Relaxed structures from a DFT study of the step N-H* + SiMe2(NMe2)2 → N-SiMe(NMe2)2* + CH4 on β-Si3N4(0001) with 6.0 NH2 and 6.0 NH per nm²

They can include metastable forms, forms that only their symmetry keeps from distorting, and reference structures, such as a clean host or a free molecule. Many lattices were held, and may come from another functional. Learned potentials proposed many of the starting structures, and made any amorphous part.

A slab (5 C, 59 H, 71 N and 46 Si atoms), relaxed in r2SCAN+rVV10 with the first 60 atoms held:
181
Lattice="13.1581 0 0 -6.5791 11.3953 0 0 0 23" pbc="T T F"
H 10.907 0.976 4.75
H 6.859 1.361 4.75
H 1.971 1.461 4.75
H 4.328 4.775 4.75
H 0.28 5.159 4.75
H 8.55 5.26 4.75
H -2.251 8.573 4.75
H 6.859 8.958 4.75
H 1.971 9.058 4.75
H 4.546 1.866 5.11
H -0.657 2.727 5.11
H 9.269 3.005 5.109
H -2.033 5.664 5.11
H 5.922 6.525 5.11
H 2.689 6.803 5.109
H 4.546 9.463 5.11
H -0.657 10.323 5.11
H -3.89 10.602 5.109
N 8.772 0 5.947
Si 10.487 0.212 5.947
Si 7.731 1.379 5.947
Si 1.52 2.207 5.947
N -0.203 2.392 5.947
N 4.609 2.426 5.947
N 8.752 2.779 5.947
N 2.193 3.798 5.947
Si 3.908 4.011 5.947
Si 1.152 5.177 5.947
Si 8.099 6.006 5.947
N -1.97 6.225 5.947
N 6.376 6.191 5.947
N 2.173 6.577 5.947
N -4.386 7.597 5.947
Si -2.672 7.809 5.947
Si 7.731 8.975 5.947
Si 1.52 9.804 5.947
N -0.203 9.989 5.947
N 4.609 10.023 5.947
N -4.406 10.375 5.947
N 4.386 0 7.399
N 10.985 1.02 7.399
N 1.97 1.372 7.399
N 6.783 1.406 7.399
Si 5.059 1.591 7.399
Si -1.152 2.42 7.399
Si 9.251 3.586 7.399
N -2.193 3.799 7.399
N 4.406 4.818 7.399
N 0.203 5.205 7.399
N 8.549 5.171 7.399
Si -1.52 5.389 7.399
Si 5.427 6.218 7.399
Si 2.672 7.384 7.399
N 4.386 7.597 7.399
N -2.173 8.617 7.399
N 1.97 8.969 7.399
N 6.782 9.003 7.399
Si 5.059 9.188 7.399
Si -1.152 10.017 7.399
Si -3.908 11.183 7.399
Si 10.491 0.199 8.848
N -0.217 2.392 8.842
N 4.615 2.413 8.843
N 8.76 2.791 8.842
Si 3.913 3.998 8.85
Si 1.16 5.191 8.849
N -1.962 6.213 8.843
N 6.359 6.191 8.845
N 2.181 6.594 8.847
N -0.219 9.985 8.847
N 4.614 10.007 8.845
N -4.399 10.388 8.843
Si 7.739 1.389 8.85
Si 1.506 2.208 8.851
N 2.193 3.8 8.88
Si 8.085 6.007 8.851
N -4.386 7.598 8.88
Si -2.665 7.798 8.851
Si 7.737 8.987 8.851
Si 1.506 9.8 8.862
N 2.192 11.391 8.88
N 10.987 1.004 10.295
N 1.955 1.375 10.303
N 6.793 1.423 10.301
Si 5.074 1.584 10.302
Si -1.163 2.406 10.302
Si 9.25 3.603 10.302
N 4.41 4.799 10.305
N 0.216 5.223 10.301
N 8.532 5.175 10.303
Si -1.505 5.386 10.303
Si 5.415 6.206 10.306
Si 2.663 7.4 10.312
N -2.167 8.599 10.305
N 1.942 8.97 10.332
N 6.791 9.016 10.304
Si 5.071 9.185 10.309
Si -1.161 10.005 10.31
Si -3.911 11.197 10.303
N -2.19 3.799 10.392
N 4.383 7.596 10.406
N -2.193 11.394 10.394
N -0.157 2.412 11.681
N 4.563 2.445 11.686
N 8.758 2.731 11.681
N 6.421 6.217 11.687
N -2.021 6.251 11.683
N 2.186 6.509 11.702
N -0.163 10.029 11.698
N 4.557 10.059 11.688
N -4.405 10.321 11.684
Si 10.469 0.24 11.76
Si 7.723 1.375 11.761
Si 1.535 2.201 11.767
Si 3.899 4.014 11.763
Si 1.138 5.147 11.763
Si 8.116 6.004 11.767
Si -2.686 7.822 11.765
Si 7.725 8.958 11.763
Si 1.533 9.818 11.802
N 8.765 0.01 11.921
N 2.194 3.792 11.93
N 8.769 7.594 11.927
H 2.994 6.379 12.318
H 4.147 1.811 12.369
H 9.519 2.668 12.361
H -0.501 3.089 12.364
H -2.438 5.616 12.365
H 6.083 6.898 12.368
H 4.174 9.432 12.393
H -3.646 10.271 12.365
H -0.512 10.71 12.374
H 1.925 7.956 13.044
N 0.111 5.051 13.146
N 10.881 1.159 13.159
N 6.733 1.334 13.179
N 2.098 1.373 13.174
N 4.339 4.928 13.162
N 8.679 5.176 13.174
N -2.251 8.73 13.165
N 6.723 8.901 13.171
N 2.018 8.958 13.231
H 1.79 0.42 13.311
H 11.861 1.349 13.32
H 6.075 2.095 13.287
H 8.385 4.218 13.306
H 5.317 5.144 13.293
H -0.546 5.804 13.298
H -1.275 8.958 13.291
H 6.088 9.677 13.3
H 10.435 0.746 13.972
H 7.28 1.206 14.022
H 2.044 1.908 14.03
H 3.9 4.632 14.023
H 0.579 4.793 14.003
H 8.616 5.708 14.031
H -2.677 8.422 14.029
H 7.223 8.695 14.026
H 2.088 6.477 14.381
H -0.215 10.748 14.823
Si 1.925 9.382 14.897
H 4.662 9.324 14.955
H -0.445 9.075 15.323
H 5.132 11.009 15.264
C 0.219 9.941 15.42
N 3.057 10.608 15.38
C 2.063 6.616 15.46
C 4.443 10.206 15.559
H 1.071 6.291 15.825
N 2.368 7.978 15.818
H 2.806 5.931 15.899
H 9.905 1.224 15.963
H 8.243 0.63 16.066
C 9.287 0.349 16.209
H 0.192 10.239 16.473
H 4.664 9.952 16.609
H 9.435 0.148 17.284
C 2.422 8.145 17.257
H 2.631 9.185 17.519
H 3.217 7.524 17.691
H 1.477 7.859 17.75

A slab (5 C, 59 H, 71 N and 46 Si atoms), relaxed in rev-vdW-DF2 with the first 60 atoms held:
181
Lattice="13.1581 0 0 -6.5791 11.3953 0 0 0 23" pbc="T T F"
H 10.907 0.976 4.75
H 6.859 1.361 4.75
H 1.971 1.461 4.75
H 4.328 4.775 4.75
H 0.28 5.159 4.75
H 8.55 5.26 4.75
H -2.251 8.573 4.75
H 6.859 8.958 4.75
H 1.971 9.058 4.75
H 4.546 1.866 5.11
H -0.657 2.727 5.11
H 9.269 3.005 5.109
H -2.033 5.664 5.11
H 5.922 6.525 5.11
H 2.689 6.803 5.109
H 4.546 9.463 5.11
H -0.657 10.323 5.11
H -3.89 10.602 5.109
N 8.772 0 5.947
Si 10.487 0.212 5.947
Si 7.731 1.379 5.947
Si 1.52 2.207 5.947
N -0.203 2.392 5.947
N 4.609 2.426 5.947
N 8.752 2.779 5.947
N 2.193 3.798 5.947
Si 3.908 4.011 5.947
Si 1.152 5.177 5.947
Si 8.099 6.006 5.947
N -1.97 6.225 5.947
N 6.376 6.191 5.947
N 2.173 6.577 5.947
N -4.386 7.597 5.947
Si -2.672 7.809 5.947
Si 7.731 8.975 5.947
Si 1.52 9.804 5.947
N -0.203 9.989 5.947
N 4.609 10.023 5.947
N -4.406 10.375 5.947
N 4.386 0 7.399
N 10.985 1.02 7.399
N 1.97 1.372 7.399
N 6.783 1.406 7.399
Si 5.059 1.591 7.399
Si -1.152 2.42 7.399
Si 9.251 3.586 7.399
N -2.193 3.799 7.399
N 4.406 4.818 7.399
N 0.203 5.205 7.399
N 8.549 5.171 7.399
Si -1.52 5.389 7.399
Si 5.427 6.218 7.399
Si 2.672 7.384 7.399
N 4.386 7.597 7.399
N -2.173 8.617 7.399
N 1.97 8.969 7.399
N 6.782 9.003 7.399
Si 5.059 9.188 7.399
Si -1.152 10.017 7.399
Si -3.908 11.183 7.399
Si 10.493 0.205 8.864
Si 7.732 1.387 8.867
Si 1.511 2.203 8.867
N -0.217 2.394 8.854
N 4.613 2.412 8.855
N 8.762 2.789 8.855
N 2.193 3.8 8.899
Si 3.916 4.005 8.866
Si 1.153 5.19 8.866
Si 8.089 6.002 8.867
N -1.964 6.212 8.855
N 6.359 6.193 8.857
N 2.182 6.593 8.86
N -4.386 7.598 8.899
Si -2.662 7.805 8.867
Si 7.73 8.986 8.867
Si 1.51 9.793 8.88
N -0.219 9.987 8.86
N 4.611 10.006 8.858
N -4.398 10.387 8.856
N 2.191 11.391 8.9
N 10.993 1.002 10.324
N 1.951 1.372 10.333
N 6.791 1.429 10.331
Si 5.067 1.59 10.327
Si -1.153 2.408 10.328
Si 9.248 3.593 10.328
N 4.415 4.797 10.335
N 0.215 5.229 10.331
N 8.527 5.17 10.332
Si -1.512 5.392 10.33
Si 5.424 6.208 10.332
Si 2.66 7.391 10.34
N -2.161 8.597 10.335
N 6.789 9.022 10.333
Si 5.063 9.192 10.335
Si -1.152 10.007 10.337
Si -3.914 11.188 10.33
N -2.189 3.798 10.415
N 4.382 7.596 10.43
N 1.936 8.966 10.364
N -2.193 11.393 10.418
N -0.163 2.415 11.73
N 4.559 2.437 11.733
N 8.765 2.734 11.731
N -2.023 6.244 11.731
N 6.416 6.221 11.735
N -0.168 10.035 11.749
N 4.554 10.052 11.736
N -4.4 10.324 11.732
Si 10.474 0.246 11.804
Si 7.715 1.378 11.806
Si 1.537 2.194 11.812
Si 3.904 4.019 11.808
Si 1.129 5.149 11.808
Si 8.118 5.996 11.811
N 2.191 6.513 11.753
Si -2.682 7.827 11.809
Si 7.716 8.96 11.806
Si 1.535 9.811 11.851
N 8.764 0.011 11.973
N 2.193 3.793 11.981
N 8.768 7.594 11.975
H 4.115 1.795 12.407
H 9.547 2.649 12.402
H -0.499 3.122 12.404
H -2.471 5.601 12.403
H 3.017 6.364 12.361
H 6.085 6.931 12.407
H 4.137 9.415 12.429
H -3.62 10.253 12.405
H -0.511 10.746 12.413
H 1.95 7.936 13.095
N 10.879 1.179 13.211
N 6.712 1.329 13.231
N 2.118 1.363 13.227
N 4.342 4.948 13.212
N 0.089 5.039 13.196
N 8.699 5.166 13.225
N -2.255 8.752 13.216
N 6.702 8.885 13.22
H 6.034 2.088 13.323
H 5.329 5.178 13.334
H -0.59 5.787 13.335
N 2.037 8.948 13.288
H -1.271 8.992 13.337
H 6.048 9.658 13.345
H 1.817 0.398 13.361
H 11.867 1.384 13.365
H 8.414 4.194 13.351
H 10.438 0.749 14.031
H 7.267 1.227 14.084
H 2.052 1.905 14.09
H 3.91 4.639 14.084
H 0.565 4.798 14.065
H 8.62 5.702 14.091
H -2.678 8.428 14.087
H 7.215 8.69 14.083
H 2.099 6.471 14.45
H -0.216 10.756 14.874
Si 1.934 9.381 14.967
H 4.679 9.303 15.071
H 5.164 11.009 15.334
H -0.451 9.07 15.387
C 2.083 6.602 15.539
C 0.216 9.945 15.483
N 3.075 10.616 15.459
C 4.462 10.212 15.653
H 1.089 6.26 15.915
N 2.374 7.97 15.902
H 9.923 1.246 16.036
H 2.843 5.917 15.971
H 8.244 0.654 16.115
C 9.293 0.366 16.278
H 0.186 10.252 16.543
H 4.684 9.986 16.72
C 2.426 8.139 17.345
H 9.423 0.17 17.367
H 2.635 9.186 17.612
H 3.227 7.512 17.785
H 1.472 7.848 17.842

A slab (5 C, 59 H, 71 N and 46 Si atoms), relaxed in PBEsol with the first 60 atoms held:
181
Lattice="13.1581 0 0 -6.5791 11.3953 0 0 0 23" pbc="T T F"
H 10.907 0.976 4.75
H 6.859 1.361 4.75
H 1.971 1.461 4.75
H 4.328 4.775 4.75
H 0.28 5.159 4.75
H 8.55 5.26 4.75
H -2.251 8.573 4.75
H 6.859 8.958 4.75
H 1.971 9.058 4.75
H 4.546 1.866 5.11
H -0.657 2.727 5.11
H 9.269 3.005 5.109
H -2.033 5.664 5.11
H 5.922 6.525 5.11
H 2.689 6.803 5.109
H 4.546 9.463 5.11
H -0.657 10.323 5.11
H -3.89 10.602 5.109
N 8.772 0 5.947
Si 10.487 0.212 5.947
Si 7.731 1.379 5.947
Si 1.52 2.207 5.947
N -0.203 2.392 5.947
N 4.609 2.426 5.947
N 8.752 2.779 5.947
N 2.193 3.798 5.947
Si 3.908 4.011 5.947
Si 1.152 5.177 5.947
Si 8.099 6.006 5.947
N -1.97 6.225 5.947
N 6.376 6.191 5.947
N 2.173 6.577 5.947
N -4.386 7.597 5.947
Si -2.672 7.809 5.947
Si 7.731 8.975 5.947
Si 1.52 9.804 5.947
N -0.203 9.989 5.947
N 4.609 10.023 5.947
N -4.406 10.375 5.947
N 4.386 0 7.399
N 10.985 1.02 7.399
N 1.97 1.372 7.399
N 6.783 1.406 7.399
Si 5.059 1.591 7.399
Si -1.152 2.42 7.399
Si 9.251 3.586 7.399
N -2.193 3.799 7.399
N 4.406 4.818 7.399
N 0.203 5.205 7.399
N 8.549 5.171 7.399
Si -1.52 5.389 7.399
Si 5.427 6.218 7.399
Si 2.672 7.384 7.399
N 4.386 7.597 7.399
N -2.173 8.617 7.399
N 1.97 8.969 7.399
N 6.782 9.003 7.399
Si 5.059 9.188 7.399
Si -1.152 10.017 7.399
Si -3.908 11.183 7.399
N -0.215 2.397 8.85
N 4.608 2.414 8.848
N 8.763 2.785 8.849
N -1.968 6.213 8.849
N -4.397 10.384 8.85
Si 10.492 0.207 8.858
Si 7.731 1.386 8.86
Si 1.511 2.204 8.86
N 2.192 3.8 8.898
Si 3.914 4.006 8.859
Si 1.152 5.189 8.86
Si 8.09 6.002 8.86
N 6.363 6.196 8.851
N 2.183 6.589 8.855
N -4.386 7.597 8.899
Si -2.663 7.805 8.86
Si 7.731 8.985 8.859
Si 1.511 9.795 8.872
N -0.215 9.99 8.853
N 4.607 10.008 8.85
N 2.192 11.392 8.898
N 11.002 1.004 10.313
N 1.947 1.364 10.318
N 6.783 1.434 10.315
Si 5.059 1.593 10.319
Si -1.15 2.414 10.322
Si 9.251 3.586 10.319
N 4.423 4.802 10.318
N 0.208 5.238 10.319
N 8.525 5.16 10.317
Si -1.519 5.393 10.321
Si 5.428 6.215 10.322
Si 2.664 7.386 10.33
N -2.153 8.601 10.319
N 1.936 8.958 10.348
N 6.783 9.027 10.316
Si 5.058 9.191 10.322
Si -1.149 10.014 10.326
Si -3.912 11.183 10.321
N -2.19 3.799 10.407
N 4.383 7.596 10.417
N -2.194 11.394 10.41
N -0.161 2.433 11.725
N 4.539 2.436 11.722
N 8.779 2.715 11.72
N -2.044 6.239 11.722
N 6.421 6.241 11.724
N 2.201 6.511 11.746
N -0.163 10.048 11.735
N 4.539 10.045 11.721
N -4.388 10.311 11.722
Si 10.47 0.243 11.781
Si 7.716 1.368 11.78
Si 1.539 2.202 11.786
Si 3.897 4.025 11.782
Si 1.131 5.153 11.787
Si 8.121 6.001 11.784
Si -2.687 7.831 11.782
Si 7.716 8.957 11.78
Si 1.538 9.808 11.826
N 8.765 0.006 11.949
N 2.191 3.798 11.961
N 8.767 7.596 11.958
H -2.582 5.607 12.35
H 3.045 6.305 12.325
H 4.006 1.804 12.354
H 9.59 2.559 12.354
H -0.447 3.205 12.361
H 6.14 7.02 12.353
H 4.048 9.414 12.377
H -3.574 10.161 12.352
H -0.457 10.82 12.364
H 2.011 7.923 13.026
N 0.062 5.04 13.142
N 4.341 4.992 13.146
H 1.923 0.349 13.199
N 10.876 1.191 13.168
N 2.156 1.346 13.16
N 6.677 1.308 13.167
H 5.934 2.017 13.166
H 8.509 4.142 13.186
N 8.732 5.142 13.157
H 5.32 5.293 13.178
H -0.689 5.738 13.162
N -2.258 8.793 13.154
N 2.065 8.94 13.242
N 6.67 8.866 13.16
H -1.282 9.099 13.201
H 5.956 9.599 13.207
H 11.858 1.459 13.261
H 10.487 0.753 14.012
H 7.191 1.293 14.05
H 2.037 1.815 14.058
H 3.985 4.686 14.051
H 0.506 4.919 14.051
H 8.604 5.603 14.058
H -2.615 8.467 14.053
H 7.154 8.742 14.05
H 2.106 6.467 14.405
H -0.143 10.812 14.786
Si 1.95 9.376 14.915
H 4.691 9.286 15.057
H -0.448 9.125 15.257
H 5.173 10.997 15.292
C 0.242 9.976 15.396
N 3.09 10.6 15.424
C 2.125 6.599 15.498
C 4.469 10.205 15.624
H 2.927 5.943 15.901
H 1.161 6.213 15.909
N 2.369 7.969 15.853
H 9.906 1.239 15.979
H 8.242 0.603 16.094
C 9.302 0.343 16.236
H 0.19 10.262 16.461
H 4.69 9.997 16.696
H 9.46 0.156 17.324
C 2.455 8.149 17.284
H 2.646 9.207 17.533
H 3.284 7.547 17.711
H 1.523 7.841 17.812
